Relaxed surfaces of ZnAl2Pt5 (Pbam)

Miller indices refer to the conventional cell with roughly a = 5.4 Å, b = 10.7 Å, c = 4.0 Å. A slab's termination, or an adsorbate's site, needn't be the most stable one. Unless it was free, the lattice is the bulk crystal's, which may come from another functional.

A (041) slab (16 Al, 40 Pt and 8 Zn atoms), relaxed in r2SCAN:
64
Lattice="5.4319 0 0 0 19.1607 0 0 0 21.1205" pbc="T T F"
Zn 5.324 9.403 7.034
Zn 2.824 18.983 7.034
Pt 3.828 2.224 7.22
Pt 2.359 4.569 7.244
Pt 5.047 4.719 7.232
Pt 4.32 11.805 7.22
Pt 0.357 14.149 7.244
Pt 3.101 14.299 7.232
Al 0.975 2.388 7.299
Al 3.618 6.918 7.262
Pt 2.597 9.46 7.342
Al 1.741 11.968 7.299
Al 4.529 16.498 7.262
Pt 0.119 19.04 7.342
Pt 1.029 7.133 7.395
Pt 1.687 16.713 7.395
Pt 2.143 1.116 9.225
Pt 0.573 10.697 9.225
Al 3.73 3.702 9.256
Pt 4.362 8.379 9.322
Al 4.417 13.282 9.256
Pt 3.786 17.959 9.322
Zn 5.342 6.024 9.391
Zn 2.806 15.604 9.391
Al 1.748 8.503 9.518
Al 0.968 18.083 9.518
Pt 1.046 3.734 9.602
Pt 2.596 6.095 9.632
Pt 1.67 13.315 9.602
Pt 0.12 15.676 9.632
Pt 4.874 1.366 9.656
Pt 3.274 10.946 9.656
Pt 2.836 2.645 11.488
Pt 4.385 5.006 11.519
Pt 0.558 7.374 11.465
Pt 5.312 12.225 11.488
Pt 3.762 14.586 11.519
Pt 2.158 16.955 11.465
Al 3.684 0.237 11.603
Al 4.463 9.818 11.603
Zn 0.09 2.716 11.73
Zn 2.626 12.297 11.73
Pt 1.07 0.362 11.799
Pt 1.646 9.942 11.799
Al 1.701 5.038 11.865
Pt 3.289 7.624 11.895
Al 1.014 14.619 11.865
Pt 4.859 17.204 11.895
Pt 4.403 1.608 13.726
Pt 3.745 11.188 13.726
Al 4.457 6.352 13.821
Pt 5.313 8.861 13.778
Al 3.691 15.932 13.821
Pt 2.834 18.441 13.778
Al 1.814 1.822 13.859
Pt 0.385 4.021 13.889
Pt 3.072 4.171 13.876
Pt 1.604 6.516 13.9
Al 0.902 11.402 13.859
Pt 2.331 13.602 13.889
Pt 5.075 13.752 13.876
Pt 1.112 16.096 13.9
Zn 2.608 8.918 14.087
Zn 0.108 18.498 14.087

A (041) slab with F added as an adsorbate (32 Al, 1 F, 80 Pt and 16 Zn atoms), relaxed in r2SCAN with the first 64 atoms held:
129
Lattice="10.8639 0 0 0 19.1607 0 0 0 21.1205" pbc="T T F"
Zn 5.324 9.403 5.784
Zn 10.756 9.403 5.784
Zn 2.824 18.983 5.784
Zn 8.256 18.983 5.784
Pt 3.828 2.224 5.97
Pt 9.259 2.224 5.97
Al 0.975 2.388 6.049
Al 6.406 2.388 6.049
Pt 2.359 4.569 5.994
Pt 7.791 4.569 5.994
Pt 5.047 4.719 5.982
Pt 10.479 4.719 5.982
Al 3.618 6.918 6.012
Al 9.05 6.918 6.012
Pt 4.32 11.805 5.97
Pt 9.752 11.805 5.97
Al 1.741 11.968 6.049
Al 7.173 11.968 6.049
Pt 0.357 14.149 5.994
Pt 5.788 14.149 5.994
Pt 3.101 14.299 5.982
Pt 8.533 14.299 5.982
Al 4.529 16.498 6.012
Al 9.961 16.498 6.012
Pt 1.029 7.133 6.145
Pt 6.461 7.133 6.145
Pt 2.597 9.46 6.092
Pt 8.029 9.46 6.092
Pt 1.687 16.713 6.145
Pt 7.119 16.713 6.145
Pt 0.119 19.04 6.092
Pt 5.55 19.04 6.092
Pt 2.143 1.116 7.975
Pt 7.575 1.116 7.975
Al 3.73 3.702 8.006
Al 9.162 3.702 8.006
Pt 0.573 10.697 7.975
Pt 6.005 10.697 7.975
Al 4.417 13.282 8.006
Al 9.849 13.282 8.006
Zn 5.342 6.024 8.141
Zn 10.774 6.024 8.141
Pt 4.362 8.379 8.072
Pt 9.793 8.379 8.072
Zn 2.806 15.604 8.141
Zn 8.238 15.604 8.141
Pt 3.786 17.959 8.072
Pt 9.218 17.959 8.072
Al 1.748 8.503 8.268
Al 7.179 8.503 8.268
Al 0.968 18.083 8.268
Al 6.4 18.083 8.268
Pt 4.874 1.366 8.406
Pt 10.305 1.366 8.406
Pt 1.046 3.734 8.352
Pt 6.478 3.734 8.352
Pt 2.596 6.095 8.382
Pt 8.028 6.095 8.382
Pt 3.274 10.946 8.406
Pt 8.706 10.946 8.406
Pt 1.67 13.315 8.352
Pt 7.101 13.315 8.352
Pt 0.12 15.676 8.382
Pt 5.552 15.676 8.382
Pt 2.833 2.645 10.243
Pt 8.255 2.668 10.219
Pt 0.551 7.377 10.215
Pt 5.98 7.389 10.209
Pt 5.315 12.218 10.235
Pt 10.745 12.223 10.237
Pt 2.142 16.965 10.191
Pt 7.594 16.954 10.208
Al 3.661 0.225 10.324
Al 9.112 0.247 10.345
Pt 4.383 5.023 10.273
Pt 9.812 5.005 10.258
Pt 3.765 14.582 10.265
Pt 9.206 14.594 10.275
Al 4.463 9.82 10.353
Al 9.894 9.813 10.354
Pt 6.509 0.367 10.545
Zn 0.101 2.703 10.49
Zn 5.514 2.727 10.466
Pt 1.644 9.943 10.549
Pt 7.085 9.944 10.55
Zn 2.626 12.297 10.477
Zn 8.066 12.3 10.477
Al 1.688 5.04 10.605
Al 7.118 5.052 10.61
Pt 3.281 7.633 10.639
Pt 8.712 7.619 10.65
Al 1.019 14.617 10.611
Al 6.451 14.615 10.612
Pt 4.871 17.188 10.632
Pt 10.292 17.225 10.646
Pt 1.099 0.395 10.713
Pt 4.393 1.578 12.429
Pt 9.702 1.646 12.44
Pt 5.307 8.878 12.531
Pt 10.746 8.857 12.532
Pt 3.729 11.194 12.476
Pt 9.177 11.18 12.475
Pt 2.982 18.281 12.488
Pt 8.272 18.405 12.527
Al 7.18 1.848 12.597
Pt 5.784 4.024 12.637
Pt 0.344 4.055 12.612
Pt 3.041 4.152 12.61
Pt 8.47 4.215 12.619
Al 4.416 6.367 12.582
Al 9.881 6.367 12.57
Pt 1.62 6.52 12.648
Pt 6.984 6.529 12.648
Al 0.908 11.394 12.612
Al 6.342 11.386 12.611
Pt 2.342 13.616 12.636
Pt 7.78 13.592 12.639
Pt 5.099 13.718 12.625
Pt 10.522 13.731 12.627
Al 3.735 15.868 12.588
Al 9.147 15.922 12.579
Pt 1.1 16.102 12.639
Pt 6.559 16.073 12.65
Al 1.807 1.88 12.83
Zn 2.605 8.921 12.844
Zn 8.035 8.91 12.842
Zn 5.6 18.485 12.83
Zn 0.068 18.51 12.867
F 1.355 1.066 14.259

A (041) slab (32 Al, 80 Pt and 16 Zn atoms), relaxed in r2SCAN with the first 64 atoms held:
128
Lattice="10.8639 0 0 0 19.1607 0 0 0 21.1205" pbc="T T F"
Zn 5.324 9.403 5.784
Zn 10.756 9.403 5.784
Zn 2.824 18.983 5.784
Zn 8.256 18.983 5.784
Pt 3.828 2.224 5.97
Pt 9.259 2.224 5.97
Al 0.975 2.388 6.049
Al 6.406 2.388 6.049
Pt 2.359 4.569 5.994
Pt 7.791 4.569 5.994
Pt 5.047 4.719 5.982
Pt 10.479 4.719 5.982
Al 3.618 6.918 6.012
Al 9.05 6.918 6.012
Pt 4.32 11.805 5.97
Pt 9.752 11.805 5.97
Al 1.741 11.968 6.049
Al 7.173 11.968 6.049
Pt 0.357 14.149 5.994
Pt 5.788 14.149 5.994
Pt 3.101 14.299 5.982
Pt 8.533 14.299 5.982
Al 4.529 16.498 6.012
Al 9.961 16.498 6.012
Pt 1.029 7.133 6.145
Pt 6.461 7.133 6.145
Pt 2.597 9.46 6.092
Pt 8.029 9.46 6.092
Pt 1.687 16.713 6.145
Pt 7.119 16.713 6.145
Pt 0.119 19.04 6.092
Pt 5.55 19.04 6.092
Pt 2.143 1.116 7.975
Pt 7.575 1.116 7.975
Al 3.73 3.702 8.006
Al 9.162 3.702 8.006
Pt 0.573 10.697 7.975
Pt 6.005 10.697 7.975
Al 4.417 13.282 8.006
Al 9.849 13.282 8.006
Zn 5.342 6.024 8.141
Zn 10.774 6.024 8.141
Pt 4.362 8.379 8.072
Pt 9.793 8.379 8.072
Zn 2.806 15.604 8.141
Zn 8.238 15.604 8.141
Pt 3.786 17.959 8.072
Pt 9.218 17.959 8.072
Al 1.748 8.503 8.268
Al 7.179 8.503 8.268
Al 0.968 18.083 8.268
Al 6.4 18.083 8.268
Pt 4.874 1.366 8.406
Pt 10.305 1.366 8.406
Pt 1.046 3.734 8.352
Pt 6.478 3.734 8.352
Pt 2.596 6.095 8.382
Pt 8.028 6.095 8.382
Pt 3.274 10.946 8.406
Pt 8.706 10.946 8.406
Pt 1.67 13.315 8.352
Pt 7.101 13.315 8.352
Pt 0.12 15.676 8.382
Pt 5.552 15.676 8.382
Pt 2.836 2.644 10.239
Pt 8.268 2.644 10.238
Pt 0.561 7.373 10.215
Pt 5.993 7.373 10.215
Pt 5.313 12.224 10.238
Pt 10.745 12.224 10.238
Pt 2.156 16.953 10.214
Pt 7.588 16.953 10.214
Pt 4.386 5.004 10.268
Pt 9.818 5.005 10.268
Pt 3.763 14.585 10.268
Pt 9.195 14.585 10.268
Al 3.684 0.236 10.353
Al 9.115 0.236 10.352
Al 4.465 9.816 10.352
Al 9.897 9.816 10.352
Pt 1.069 0.36 10.549
Zn 0.089 2.715 10.479
Zn 5.521 2.714 10.479
Pt 1.648 9.94 10.549
Pt 7.08 9.94 10.55
Zn 2.627 12.295 10.479
Zn 8.059 12.295 10.479
Pt 6.5 0.36 10.55
Al 1.703 5.036 10.614
Al 7.134 5.035 10.615
Pt 3.292 7.621 10.648
Pt 8.724 7.621 10.647
Al 1.014 14.616 10.614
Al 6.446 14.616 10.614
Pt 4.857 17.202 10.647
Pt 10.288 17.202 10.647
Pt 4.403 1.606 12.475
Pt 9.836 1.606 12.475
Pt 5.317 8.86 12.528
Pt 10.748 8.859 12.528
Pt 3.745 11.187 12.475
Pt 9.178 11.186 12.475
Pt 2.833 18.438 12.528
Pt 8.264 18.44 12.528
Al 1.815 1.82 12.607
Al 7.248 1.82 12.607
Pt 0.389 4.017 12.638
Pt 5.821 4.016 12.638
Pt 3.076 4.17 12.627
Pt 8.508 4.17 12.626
Al 4.46 6.348 12.571
Al 9.892 6.349 12.571
Pt 1.606 6.513 12.65
Pt 7.037 6.513 12.65
Al 0.904 11.4 12.608
Al 6.335 11.4 12.608
Pt 2.329 13.598 12.638
Pt 7.761 13.597 12.638
Pt 5.074 13.749 12.627
Pt 10.506 13.749 12.627
Al 3.689 15.928 12.572
Al 9.122 15.928 12.571
Pt 1.111 16.093 12.649
Pt 6.544 16.093 12.649
Zn 2.61 8.916 12.838
Zn 8.042 8.916 12.837
Zn 0.108 18.496 12.838
Zn 5.539 18.496 12.838
